Relaxed structures from a DFT study of gaseous SiH2(NMe3); name: dihydrido(trimethylamine)silicon

They can include metastable forms and fragments. An ion may have rearranged or come apart. Learned potentials proposed many of the starting structures.

The neutral form of SiH2(NMe3) (3 C, 11 H, 1 N and 1 Si atoms, singlet), relaxed in ωB97X-D3(BJ):
16
pbc="F F F"
Si 1.428 -1.47 0.259
H 2.378 -0.618 -0.58
H 0.822 -2.194 -0.942
C 0.427 1.075 0.981
N 0.015 -0.039 0.103
C -0.161 0.452 -1.279
C -1.251 -0.623 0.592
H -0.336 1.871 0.98
H 1.383 1.478 0.62
H 0.568 0.692 2.001
H -0.942 1.233 -1.314
H -0.444 -0.389 -1.923
H 0.792 0.861 -1.636
H -1.1 -0.996 1.614
H -2.054 0.133 0.581
H -1.526 -1.466 -0.055

The cation of SiH2(NMe3) (3 C, 11 H, 1 N and 1 Si atoms, charge +1, doublet), relaxed in ωB97X-D3(BJ):
16
pbc="F F F"
Si 1.361 -1.352 0.073
H 2.551 -0.628 -0.434
H 0.819 -2.393 -0.833
C 0.441 1.084 0.985
N 0.019 -0.039 0.088
C -0.181 0.473 -1.306
C -1.254 -0.644 0.595
H -0.345 1.852 0.993
H 1.377 1.517 0.608
H 0.593 0.699 2.002
H -0.968 1.242 -1.295
H -0.486 -0.357 -1.957
H 0.757 0.911 -1.671
H -1.096 -1.022 1.614
H -2.039 0.125 0.603
H -1.552 -1.469 -0.065

The anion of SiH2(NMe3) (3 C, 11 H, 1 N and 1 Si atoms, charge -1, doublet), relaxed in ωB97X-D3(BJ):
16
pbc="F F F"
Si 0.2 -0.9 -3.241
H 1.403 -0.125 -2.648
H 0.299 -2.004 -2.159
C -0.291 1.549 0.223
N -0.195 0.389 1.102
C 1.106 -0.257 0.946
C -1.266 -0.557 0.804
H -0.198 1.279 -0.85
H 0.506 2.269 0.473
H -1.263 2.049 0.375
H 1.281 -0.62 -0.086
H 1.177 -1.112 1.639
H 1.904 0.459 1.207
H -2.243 -0.068 0.958
H -1.22 -0.936 -0.237
H -1.202 -1.416 1.493

The neutral form of SiH(NMe3) (3 C, 10 H, 1 N and 1 Si atoms, doublet), relaxed in ωB97X-D3(BJ):
15
pbc="F F F"
Si -0.16 -1.163 1.88
H -0.699 0.134 2.495
C -1.311 0.322 -0.316
N 0.015 -0.161 0.12
C 0.554 -1.113 -0.872
C 0.943 0.976 0.281
H -1.237 0.821 -1.298
H -1.697 1.025 0.433
H -1.997 -0.532 -0.383
H -0.134 -1.965 -0.958
H 1.525 -1.484 -0.519
H 0.672 -0.625 -1.854
H 1.09 1.496 -0.682
H 0.53 1.671 1.022
H 1.907 0.6 0.651

The cation of SiH(NMe3) (3 C, 10 H, 1 N and 1 Si atoms, charge +1, singlet), relaxed in ωB97X-D3(BJ):
15
pbc="F F F"
Si -0.692 -0.038 1.994
H 0.669 -0.565 2.392
C -1.308 0.428 -0.689
N -0.148 0.009 0.157
C 0.344 -1.332 -0.273
C 0.937 1.032 0.079
H -0.99 0.494 -1.739
H -1.673 1.406 -0.348
H -2.113 -0.313 -0.592
H -0.445 -2.081 -0.105
H 1.239 -1.597 0.304
H 0.584 -1.306 -1.346
H 1.193 1.216 -0.975
H 0.583 1.976 0.522
H 1.821 0.671 0.62

The anion of SiH(NMe3) (3 C, 10 H, 1 N and 1 Si atoms, charge -1, triplet), relaxed in ωB97X-D3(BJ):
15
pbc="F F F"
Si -2.342 2.252 2.65
H -3.019 1.17 1.759
C -0.746 -0.852 0.144
N 0.15 -0.074 -0.699
C 1.164 -0.909 -1.306
C 0.742 1.027 0.045
H -1.264 -1.613 -0.465
H -1.498 -0.193 0.605
H -0.204 -1.374 0.965
H 1.828 -1.397 -0.553
H 1.8 -0.307 -1.976
H 0.692 -1.705 -1.905
H 1.42 0.672 0.855
H -0.047 1.633 0.518
H 1.325 1.669 -0.637
